Relaxed crystal structures

BaZr(BO3)2 (P-31c), relaxed in r2SCAN:
{"group": "P-31c", "cell": {"a": 5.177, "c": 11.386}, "sites": [["Ba", "2c", "1/3", "2/3", 0.25], ["Zr", "2b", 0, 0, 0], ["B", "4f", "2/3", "1/3", 0.1057], ["O", "12i", 0.875, 0.2436, 0.1087]]}

BaMgTi2O6 (P-31m), relaxed in r2SCAN:
{"group": "P-31m", "cell": {"a": 5.131, "c": 6.245}, "sites": [["Ba", "1b", 0, 0, 0.5], ["Mg", "1a", 0, 0, 0], ["Ti", "2c", "1/3", "2/3", 0], ["O", "6k", 0.3468, 0, 0.1659]]}

BaMg2TeO6 (P-31c), relaxed in r2SCAN:
{"group": "P-31c", "cell": {"a": 5.226, "c": 12.575}, "sites": [["Ba", "2b", 0, 0, 0], ["Mg", "2a", 0, 0, 0.25], ["Te", "2c", "1/3", "2/3", 0.25], ["Mg", "2d", "2/3", "1/3", 0.25], ["O", "12i", 0.3296, 0.3535, 0.166]]}
